Relaxed point defects in KPdSe (P21/c)

Each is one defect in a periodic cell, named by the atoms that it adds and removes. Nearby atoms may have rearranged, and its site needn't be the most stable one. Unless it was free, the lattice is the bulk crystal's, which may come from another functional.

One Se vacancy (K24Pd24Se23), relaxed in r2SCAN:
71
Lattice="9.7306 -7.8366 3.9474 9.7306 7.8366 3.9474 -29.3208 0 1.0616" pbc="T T T"
Pd -0.602 0.854 0.765
Pd -6.04 -0.845 0.879
Se 0.047 -1.389 1.569
Se -13.138 1.383 1.797
Se -1.69 2.645 2.001
K -16.271 0.497 2.114
K -26.089 -0.555 2.256
K -4.856 3.455 2.448
Pd -7.075 0.91 2.515
K -14.598 -3.446 2.595
Pd -12.466 -0.843 2.574
K 6.4 0.434 2.739
Pd 4.268 -4.79 2.768
Pd -1.109 -3.133 2.802
Pd 4.292 3.036 2.779
Pd -1.077 4.872 2.828
K -3.263 -0.431 2.859
Se -17.742 -2.639 3.209
Se -6.414 -1.353 3.281
Se -19.936 1.513 3.334
Se 4.863 5.309 3.543
Se 4.957 -2.568 3.568
Se -8.244 -5.286 3.75
Pd -18.991 -0.659 3.652
Se -8.249 2.593 3.811
Se 3.053 -6.448 4.033
Se 3.103 1.346 4.035
K -11.411 -4.367 4.093
K -11.442 3.413 4.128
K -21.137 -3.294 4.198
Pd -13.644 0.839 4.18
K -21.293 4.426 4.286
K -0.06 0.483 4.357
K -0.046 -7.307 4.514
Pd -2.212 -4.801 4.475
Pd -7.593 -3.05 4.543
Pd -2.144 3.114 4.472
K -9.779 -0.503 4.554
Pd 9.227 0.853 4.612
K 11.292 3.43 4.717
Pd -7.582 4.809 4.684
K 11.346 -4.621 4.806
Pd 3.741 -0.897 4.831
K 1.576 -3.457 4.896
K 1.6 4.337 4.917
Se -12.971 6.418 4.898
Se -12.956 -1.398 4.95
Se -1.573 -2.544 5.188
Se -1.444 5.419 5.199
Se -14.796 -5.327 5.398
Se -14.892 2.518 5.387
Se -3.34 1.408 5.695
Pd -8.749 -4.775 6.133
K -16.56 -0.533 6.13
K -6.521 0.489 6.099
Se 8.062 2.375 6.072
Pd -14.211 -3.065 6.174
Pd -8.734 3.035 6.207
Pd -14.192 4.753 6.168
Pd -2.787 -0.874 6.444
Pd 2.655 0.853 6.434
K 4.887 3.446 6.366
K -4.927 -3.46 6.526
K 16.128 0.487 6.662
Se -8.061 -2.546 6.932
K 6.394 -0.475 6.894
Se 3.275 -1.402 7.234
Se -10.027 1.356 7.343
Pd -9.335 -0.875 8.122
Pd -3.844 0.85 8.082
K -0.104 -0.465 8.334
